Relaxed surfaces of Sc6Ni2N (P21/c)

Miller indices refer to the conventional cell with roughly a = 6.0 Å, b = 6.3 Å, c = 10.5 Å, beta = 124.1°. A slab's termination, or an adsorbate's site, needn't be the most stable one. Unless it was free, the lattice is the bulk crystal's, which may come from another functional.

A (011) slab (6 N, 12 Ni and 36 Sc atoms), relaxed in r2SCAN:
54
Lattice="5.9461 0 0 -0.0693 10.735 0 0 0 28.6187" pbc="T T F"
Sc 2.046 8.306 7.431
Ni 0.184 10.058 7.708
Sc 0.738 5.15 7.927
Sc 1.015 1.898 8.103
Sc 4.019 3.388 8.064
Sc 3.773 0.041 8.257
Ni 3.173 5.634 8.432
Sc 4.864 7.84 8.609
N -0.023 3.545 9.135
N 3.017 8.928 9.209
Sc 1.158 9.989 9.914
Ni 2.83 1.603 9.987
Sc 2.307 7.063 10.257
Sc 1.786 3.872 10.482
Sc 4.818 5.021 10.508
Sc 5.311 1.951 10.663
Ni 5.781 7.375 10.896
Sc 4.086 9.584 11.07
Sc 1.932 1.144 12.444
Ni 0.143 3.33 12.673
Sc 0.618 8.793 12.916
Sc 1.108 5.696 13.063
Sc 4.131 6.884 13.089
Sc 3.627 3.669 13.299
Ni 3.115 9.197 13.396
Sc 4.838 0.761 13.66
N 3.008 1.807 14.309
N 0 7.174 14.309
Sc 1.178 2.852 14.959
Ni 2.831 5.152 15.223
Sc 2.319 10.679 15.32
Sc 1.815 7.465 15.529
Sc 4.838 8.652 15.555
Sc 5.328 5.556 15.703
Ni 5.872 0.283 15.946
Sc 4.083 2.469 16.174
Sc 1.861 4.765 17.548
Ni 0.165 6.973 17.722
Sc 0.704 1.662 17.956
Sc 1.128 9.328 18.11
Sc 4.16 10.476 18.137
Sc 3.639 7.285 18.361
Ni 3.185 2.01 18.631
Sc 4.788 4.359 18.704
N 2.929 5.42 19.409
N 0.092 0.069 19.484
Sc 1.082 6.509 20.009
Ni 2.773 8.714 20.186
Sc 2.243 3.573 20.361
Sc 5 1.716 20.516
Sc 1.996 0.226 20.554
Sc 5.208 9.198 20.692
Ni 5.762 4.29 20.91
Sc 3.9 6.042 21.187

A (10-4) slab (8 N, 16 Ni and 48 Sc atoms), relaxed in r2SCAN:
72
Lattice="6.2054 0 0 0 19.9352 0 0 0 24.1196" pbc="T T F"
Sc 3.29 4.357 7.704
Sc 6.018 14.325 7.704
Ni 5.658 3.372 7.826
Ni 3.65 13.34 7.826
Sc 4.3 8.092 7.936
Sc 5.008 18.059 7.936
Sc 1.412 8.615 8.081
Sc 1.691 18.583 8.081
N 3.094 9.881 8.211
N 0.009 19.848 8.211
Sc 4.437 1.109 8.304
Sc 4.871 11.076 8.304
Sc 0.252 5.608 8.588
Sc 2.85 15.575 8.588
Sc 1.153 1.727 8.691
Sc 1.95 11.694 8.691
Ni 2.689 6.423 8.941
Ni 0.414 16.39 8.941
Ni 5.878 8.904 9.828
Ni 3.431 18.872 9.828
Sc 5.032 3.506 10.357
Sc 3.278 9.513 10.425
Sc 4.277 13.474 10.357
Sc 6.03 19.48 10.425
Sc 1.896 4.114 10.711
N 0.023 5.342 10.737
Sc 1.206 14.082 10.711
N 3.079 15.309 10.737
Sc 4.396 6.557 10.772
Sc 4.912 16.525 10.772
Sc 1.205 7.167 11.043
Sc 1.898 17.135 11.043
Sc 2.927 1.06 11.207
Sc 0.176 11.027 11.207
Ni 0.415 1.807 11.354
Ni 2.688 11.774 11.354
Ni 3.517 4.249 12.765
Ni 5.791 14.217 12.765
Sc 6.029 4.996 12.913
Sc 3.279 14.964 12.913
Sc 5 8.856 13.077
Sc 4.308 18.824 13.077
Sc 1.809 9.466 13.347
Sc 1.294 19.434 13.347
N 3.126 0.715 13.383
Sc 4.999 1.942 13.409
N 6.182 10.682 13.383
Sc 4.309 11.909 13.409
Sc 2.928 6.511 13.695
Sc 0.175 16.478 13.695
Sc 1.929 2.55 13.763
Sc 1.174 12.518 13.763
Ni 0.328 7.119 14.292
Ni 2.775 17.087 14.292
Ni 3.517 9.601 15.179
Ni 5.791 19.569 15.179
Sc 4.255 4.33 15.429
Sc 5.053 14.297 15.429
Sc 3.355 0.449 15.531
Sc 5.953 10.416 15.531
Sc 1.334 4.947 15.815
Sc 1.768 14.915 15.815
N 3.111 6.143 15.908
N 6.197 16.111 15.908
Sc 4.793 7.409 16.039
Sc 4.515 17.376 16.039
Sc 1.906 7.932 16.183
Sc 1.197 17.899 16.183
Ni 2.556 2.684 16.294
Ni 0.547 12.652 16.294
Sc 0.187 1.699 16.416
Sc 2.916 11.667 16.416

A (010) slab (4 N, 8 Ni and 24 Sc atoms), relaxed in r2SCAN:
36
Lattice="5.9461 0 0 -0.0693 8.7597 0 0 0 26.7045" pbc="T T F"
Sc 4.069 0.275 7.734
Sc 3.541 4.211 7.744
N 0.037 0.098 8.606
Sc 0.639 2.129 8.578
Sc 5.733 6.692 8.567
Ni 3.202 2.153 9.145
Ni 3.457 6.53 9.211
Sc 1.774 8.368 9.887
Sc 1.734 4.851 10.103
Sc 4.815 0.359 10.545
Sc 4.639 3.998 10.592
Ni -0.033 6.531 11.21
Sc 2.274 2.234 11.575
N 2.843 4.351 11.898
Sc 3.479 6.482 12.047
Ni 5.705 2.219 12.147
Sc 1.018 4.836 13.014
Sc 0.948 8.209 13.013
Sc 4.026 0.456 13.691
Sc 3.956 3.829 13.691
Ni 2.698 6.599 14.557
Sc 0.541 2.102 14.658
N 5.781 8.731 14.806
Sc 5.212 6.614 15.129
Ni 2.975 2.151 15.495
Sc 1.632 8.378 16.112
Sc 1.808 4.739 16.159
Sc 4.741 0.471 16.601
Sc 4.782 3.988 16.818
Ni 0.518 2.15 17.494
Ni 0.194 6.533 17.559
Sc 2.794 2.312 18.137
N 2.975 4.478 18.098
Sc 3.578 6.509 18.127
Sc 1.061 4.655 18.971
Sc 0.534 8.591 18.961

A (10-2) slab (6 N, 12 Ni and 36 Sc atoms), relaxed in r2SCAN:
54
Lattice="6.2054 0 0 0 10.6263 0 0 0 28.1123" pbc="T T F"
Sc 0.336 1.354 7.525
Sc 2.766 6.667 7.525
Sc 4.251 3.81 8.038
Sc 5.057 9.123 8.038
Ni 2.645 1.79 8.247
Ni 0.458 7.103 8.247
Sc 1.2 4.306 8.579
Sc 1.903 9.619 8.579
N 3.083 5.286 9.119
N 0.019 10.599 9.119
Sc 4.358 1 9.82
Sc 4.95 6.313 9.82
Ni 5.723 3.382 10.169
Ni 3.585 8.695 10.169
Sc 1.164 1.389 10.438
Sc 1.939 6.703 10.438
Sc 3.29 3.867 10.879
Sc 6.018 9.18 10.879
Sc 0.173 4.721 12.3
Sc 2.93 10.034 12.3
Sc 5.003 1.932 12.891
Ni 2.694 5.286 12.886
Sc 4.305 7.246 12.891
Ni 0.409 10.6 12.886
Sc 1.847 2.29 13.432
Sc 1.256 7.604 13.432
N 0 3.366 14.056
N 3.103 8.679 14.056
Sc 4.359 4.441 14.681
Sc 4.949 9.755 14.681
Ni 3.511 1.445 15.226
Sc 1.203 4.8 15.221
Ni 5.797 6.759 15.226
Sc 1.9 10.113 15.221
Sc 6.033 2.011 15.813
Sc 3.276 7.324 15.813
Sc 2.915 2.865 17.233
Sc 0.187 8.179 17.233
Sc 4.267 0.029 17.675
Sc 5.042 5.342 17.675
Ni 0.482 3.35 17.943
Ni 2.621 8.663 17.943
Sc 1.256 0.419 18.293
Sc 1.847 5.732 18.293
N 3.122 1.446 18.993
N 6.186 6.759 18.993
Sc 5.006 2.426 19.533
Sc 4.302 7.739 19.533
Ni 3.561 4.942 19.865
Ni 5.747 10.255 19.865
Sc 1.954 2.922 20.075
Sc 1.148 8.235 20.075
Sc 3.439 0.065 20.587
Sc 5.869 5.378 20.587

A (10-3) slab (6 N, 12 Ni and 36 Sc atoms), relaxed in r2SCAN:
54
Lattice="6.2054 0 0 0 14.826 0 0 0 25.0726" pbc="T T F"
Sc 5.021 3.401 7.67
Sc 2.807 0.894 7.872
Sc 1.754 3.901 7.943
N 0.04 5.102 8.244
Ni 0.439 1.55 8.424
Ni 5.661 8.602 8.437
Sc 4.454 6.273 8.508
Sc 3.315 9.602 8.48
Sc 1.159 6.839 8.989
Sc 4.27 13.269 9.335
Sc 0.27 10.689 9.569
Sc 1.246 13.869 9.632
Ni 3.484 3.864 9.71
N 3.097 0.195 9.876
Ni 2.67 11.416 10.057
Sc 4.94 1.378 10.191
Sc 6.052 4.385 10.351
Sc 1.918 1.941 10.606
Sc 5.031 8.299 10.937
Sc 2.917 5.737 11.369
Sc 1.897 8.832 11.396
Ni 5.786 13.613 11.504
Ni 0.424 6.47 11.63
N 0.028 10.033 11.629
Sc 4.401 11.255 11.856
Sc 3.267 14.295 12.014
Sc 1.216 11.781 12.259
Sc 4.319 3.262 12.814
Sc 0.164 0.748 13.058
Sc 1.299 3.788 13.217
N 3.131 5.01 13.444
Ni 3.527 8.573 13.443
Ni 2.683 1.43 13.568
Sc 5 6.211 13.676
Sc 6.02 9.306 13.703
Sc 1.928 6.744 14.135
Sc 5.021 13.102 14.467
Sc 2.95 10.659 14.722
Sc 1.838 13.665 14.882
Ni 5.773 3.627 15.015
N 6.2 0.022 15.196
Sc 4.349 1.174 15.441
Ni 0.381 11.179 15.363
Sc 3.373 4.355 15.503
Sc 1.167 1.774 15.737
Sc 4.262 8.204 16.084
Sc 0.213 5.442 16.593
Ni 2.558 6.442 16.635
Sc 1.351 8.771 16.565
Ni 3.542 13.493 16.648
N 3.142 9.941 16.829
Sc 4.857 11.142 17.129
Sc 5.909 14.149 17.201
Sc 1.918 11.642 17.403

A (11-1) slab (6 N, 12 Ni and 36 Sc atoms), relaxed in r2SCAN with the first 18 atoms held:
54
Lattice="8.5944 0 0 -0.048 8.7599 0 0 0 26.6225" pbc="T T F"
Sc 0.428 6.525 11.743
Sc 2.366 0.51 11.865
Sc 2.257 3.939 11.851
Sc 5.055 2.147 12.036
N 4.481 0.025 12.342
N 0.159 4.404 12.342
Sc 3.858 6.662 12.647
Sc 6.656 4.87 12.832
Sc 6.547 8.299 12.818
Sc 8.485 2.284 12.94
Ni 2.209 2.197 14.097
Ni 6.309 2.254 14.302
Sc 0.723 4.905 14.431
Sc 4.077 0.499 14.456
Sc 4.076 3.928 14.545
Sc 0.722 8.334 14.52
Ni 7.084 6.58 14.674
Ni 2.59 6.637 14.879
Sc 6.523 0.451 7.695
Sc 6.385 3.955 7.738
Sc 4.589 6.464 7.689
Sc 0.407 2.071 7.86
N 4.322 4.441 8.099
N 8.54 8.734 8.107
Sc 8.025 6.659 8.372
Sc 2.225 4.719 8.613
Sc 2.045 8.445 8.63
Sc 4.061 2.296 8.704
Ni 6.381 2.194 9.674
Ni 1.885 2.224 9.886
Sc 8.15 0.434 10.245
Sc 4.828 4.881 10.244
Sc 4.803 8.304 10.237
Sc 8.205 3.94 10.251
Ni 2.569 6.56 10.259
Ni 6.705 6.617 10.481
Sc 6.826 0.479 16.207
Sc 6.714 3.948 16.2
Sc 5.005 6.536 16.27
Sc 0.904 2.187 16.378
N 0.379 0.035 16.669
N 4.598 4.381 16.671
Sc 8.409 6.648 16.821
Sc 2.459 8.284 17.02
Sc 4.276 2.251 17.142
Sc 2.499 4.896 17.077
Ni 6.724 2.164 18.22
Ni 2.092 2.487 18.504
Ni 6.715 6.529 18.46
Sc 8.565 0.424 18.707
Ni 3.09 6.654 18.748
Sc 8.446 4.013 18.813
Sc 5.031 4.693 18.771
Sc 5.146 8.437 18.901
